Relaxed structures from a DFT study of the aqueous equilibrium NH4⁺ ⇌ NH3 + H⁺

They can include metastable forms and fragments. Learned potentials proposed many of the starting structures.

A dissolved species (4 H and 1 N atoms, charge +1, singlet), relaxed in B3LYP-D4 in a continuum of water:
5
pbc="F F F"
N 0 0 0
H 0.012 -0.981 -0.312
H -0.193 0.037 1.01
H -0.733 0.513 -0.508
H 0.914 0.432 -0.19

A dissolved species with 12 outer waters (28 H, 1 N and 12 O atoms, charge +1, singlet), relaxed in B3LYP-D4 in a continuum of water:
41
pbc="F F F"
N 1.547 -1.458 0
H 1.998 -2.356 -0.196
H 1.063 -1.501 0.919
H 0.85 -1.241 -0.749
H 2.258 -0.695 0.031
O -0.332 -0.765 -2.014
H -1.176 -0.678 -1.513
H -0.086 0.142 -2.319
O -2.499 -0.693 -0.332
H -3.437 -0.683 -0.573
H -2.334 -1.557 0.14
O -1.769 -2.906 1.023
H -1.185 -3.456 0.446
H -1.152 -2.438 1.628
O 0.072 -3.246 -3.035
H 0.964 -3.29 -3.411
H -0.05 -2.302 -2.766
O 0.306 4.757 1.189
H 0.106 5.534 0.642
H 0.944 5.073 1.849
O 3.21 0.851 0.166
H 3.756 1.027 -0.615
H 2.442 1.472 0.089
O 0.918 2.316 -0.049
H 0.797 3.219 0.319
H 0.227 1.771 0.408
O -0.077 -4.415 -0.556
H -0.011 -4.048 -1.474
H -0.389 -5.325 -0.67
O -1.023 0.96 1.309
H -1.456 1.759 1.694
H -1.681 0.511 0.729
O 0.406 1.799 -2.675
H 1.24 1.839 -3.167
H 0.633 2.078 -1.752
O 0.011 -1.272 2.42
H 0.313 -1.228 3.339
H -0.361 -0.381 2.198
O -1.921 3.386 2.222
H -1.962 3.507 3.182
H -1.159 3.934 1.927

A dissolved species with 12 outer waters (28 H, 1 N and 12 O atoms, charge +1, singlet), relaxed in B3LYP-D4 in a continuum of water:
41
pbc="F F F"
N 0.446 -0.36 0.958
H 0.338 -1.254 0.444
H -0.116 -0.404 1.825
H 0.063 0.388 0.341
H 1.447 -0.163 1.139
O -0.368 -2.415 -0.875
H -0.093 -1.85 -1.632
H -0.083 -3.334 -1.084
O -3.199 0.784 -0.397
H -3.984 0.851 -0.963
H -3.095 -0.18 -0.168
O -2.994 1.8 2.156
H -2.397 2.563 2.132
H -3.127 1.548 1.211
O -2.697 -1.73 0.449
H -2.372 -1.455 1.334
H -1.894 -2.028 -0.04
O 3.086 -0.226 -1.806
H 3.151 0.016 -0.849
H 3.578 -1.058 -1.887
O 0.521 -0.488 -2.649
H 0.504 -0.504 -3.618
H 1.477 -0.401 -2.391
O 0.407 -5.018 -1.45
H 1.205 -5.291 -0.968
H -0.269 -5.659 -1.179
O -0.605 1.426 -1.024
H -0.29 0.809 -1.725
H -1.571 1.26 -0.918
O -1.734 -0.536 2.826
H -1.907 -0.812 3.739
H -2.189 0.337 2.711
O 2.799 3.175 1.004
H 2.508 3.446 1.888
H 2.045 3.404 0.401
O 3.17 0.498 0.852
H 3.079 1.485 0.941
H 3.964 0.257 1.352
O 0.79 3.737 -0.751
H 0.192 4.445 -0.469
H 0.216 2.937 -0.862

A dissolved species with 12 outer waters (28 H, 1 N and 12 O atoms, charge +1, singlet), relaxed in B3LYP-D4 in a continuum of water:
41
pbc="F F F"
N -0.715 -0.101 1.181
H -0.639 -0.994 1.678
H -1.067 0.643 1.821
H -1.358 -0.2 0.383
H 0.217 0.197 0.81
O -1.525 2.222 2.593
H -1.591 2.39 3.545
H -2.421 2.416 2.207
O -3.815 2.628 1.202
H -3.326 2.859 0.381
H -4.086 1.692 1.054
O 1.532 0.972 -0.138
H 2.443 0.626 0.033
H 1.221 0.548 -0.976
O 4.034 -0.068 0.301
H 4.163 -0.284 1.237
H 3.971 -0.947 -0.16
O -2.104 2.956 -1.001
H -2.135 3.595 -1.728
H -1.249 3.12 -0.517
O 0.103 3.239 0.536
H 0.693 2.484 0.306
H -0.353 2.959 1.359
O -2.304 0.274 -1.381
H -2.259 1.265 -1.347
H -2.802 0.062 -2.186
O -4.245 -0.071 0.644
H -3.612 -0.044 -0.109
H -5.099 -0.297 0.246
O 0.345 -0.325 -2.241
H -0.582 -0.153 -1.966
H 0.522 -1.251 -1.963
O 1.014 -2.891 -1.32
H 0.578 -3.097 -0.478
H 0.793 -3.636 -1.902
O 3.775 -2.387 -1.079
H 2.822 -2.614 -1.146
H 4.202 -3.162 -0.649
O 5.092 -4.519 0.149
H 5.074 -5.333 -0.379
H 4.694 -4.774 0.997

A dissolved species (3 H and 1 N atoms, singlet), relaxed in B3LYP-D4 in a continuum of water:
4
pbc="F F F"
N -0.027 0.1 0.274
H 0.837 0.417 -0.173
H -0.793 0.405 -0.331
H -0.016 -0.922 0.231

A dissolved species with 12 outer waters (27 H, 1 N and 12 O atoms, singlet), relaxed in B3LYP-D4 in a continuum of water:
40
pbc="F F F"
N -0.615 2.71 -0.392
H 0.366 2.546 -0.636
H -0.863 3.631 -0.761
H -1.163 2.026 -0.918
O -1.563 -2.396 3.607
H -1.976 -2.064 4.419
H -1.289 -1.586 3.105
O 1.083 -0.616 0.045
H 1.832 -1.193 0.324
H 0.465 -0.535 0.812
O 3.417 -2.009 0.555
H 3.673 -2.057 1.488
H 3.985 -1.297 0.167
O 1.636 1.768 -3.562
H 1.577 2.697 -3.829
H 0.701 1.439 -3.572
O 4.761 0.046 -0.691
H 3.99 0.662 -0.807
H 5.394 0.532 -0.141
O 2.486 1.53 -0.931
H 1.914 0.813 -0.565
H 2.204 1.624 -1.872
O -0.911 2.344 2.291
H -1.766 2.712 2.561
H -0.837 2.538 1.299
O -0.915 0.765 -3.55
H -0.937 0.027 -2.882
H -1.526 1.434 -3.204
O -2.893 -1.148 0.138
H -3.159 -1.951 0.656
H -3.703 -0.635 0.001
O -0.906 -0.353 1.92
H -1.643 -0.513 1.286
H -0.952 0.612 2.141
O -0.869 -1.286 -1.779
H -0.102 -1.11 -1.183
H -1.642 -1.274 -1.173
O -3.403 -3.271 1.759
H -2.754 -3.04 2.47
H -3.101 -4.122 1.405

A dissolved species with 12 outer waters (27 H, 1 N and 12 O atoms, singlet), relaxed in B3LYP-D4 in a continuum of water:
40
pbc="F F F"
N 2.671 -2.518 3.172
H 2.83 -1.927 3.992
H 3.573 -2.942 2.94
H 2.062 -3.281 3.479
O 1.817 -1.605 -1.63
H 1.704 -0.663 -1.884
H 1.746 -1.578 -0.646
O 1.569 -1.131 1.08
H 1.99 -1.626 1.851
H 1.985 -0.242 1.049
O -2.862 -2.188 0.59
H -2.504 -3.061 0.811
H -2.183 -1.542 0.907
O -0.231 -2.892 -2.874
H -0.221 -3.818 -2.588
H 0.521 -2.461 -2.387
O -1.019 -0.233 1.195
H -1.112 0.16 0.291
H -0.117 -0.642 1.192
O -1.309 0.79 -1.338
H -1.804 0.022 -1.723
H -1.919 1.569 -1.325
O 0.055 2.211 2.083
H -0.422 1.37 1.9
H 0.898 2.097 1.59
O 2.302 1.547 0.566
H 2.016 1.499 -0.38
H 3.175 1.968 0.563
O -1.469 4.173 0.968
H -0.881 3.476 1.363
H -0.868 4.874 0.673
O -2.859 3.027 -1.091
H -2.359 3.493 -0.373
H -2.817 3.621 -1.856
O -2.518 -1.535 -2.119
H -1.727 -2.055 -2.4
H -2.696 -1.84 -1.2
O 1.278 1.126 -1.934
H 1.41 1.694 -2.708
H 0.293 1.063 -1.798

A dissolved species with 12 outer waters (27 H, 1 N and 12 O atoms, singlet), relaxed in B3LYP-D4 in a continuum of water:
40
pbc="F F F"
N -2.766 1.76 -0.027
H -2.895 2.753 0.183
H -3.557 1.266 0.392
H -2.845 1.652 -1.043
O 0.229 2.14 -3.191
H 0.832 1.781 -2.492
H 0.678 1.953 -4.03
O 2.952 -0.169 2.864
H 3.429 -1.008 2.78
H 3.244 0.371 2.086
O -0.328 0.671 0.467
H -0.209 0.387 1.403
H -1.24 1.099 0.371
O -2.469 -1.609 -2.49
H -2.307 -2.113 -3.302
H -2.397 -0.658 -2.759
O 0.224 -0.487 2.925
H 0.025 -1.397 2.598
H 1.211 -0.41 2.911
O 3.756 1.345 0.72
H 3.835 2.282 0.954
H 3.061 1.312 0.015
O 1.998 -1.548 -1.964
H 1.877 -1.67 -2.918
H 1.112 -1.741 -1.564
O 1.774 1.098 -1.161
H 1.012 0.987 -0.535
H 1.935 0.184 -1.501
O -0.4 -1.803 -0.683
H -0.404 -0.886 -0.303
H -1.153 -1.81 -1.325
O -0.382 -2.957 1.802
H -1.265 -3.267 2.056
H -0.476 -2.645 0.868
O -2.284 1.059 -3.06
H -2.74 1.343 -3.866
H -1.368 1.43 -3.133
O -0.892 -0.012 5.389
H -0.461 -0.205 4.521
H -0.349 -0.478 6.042
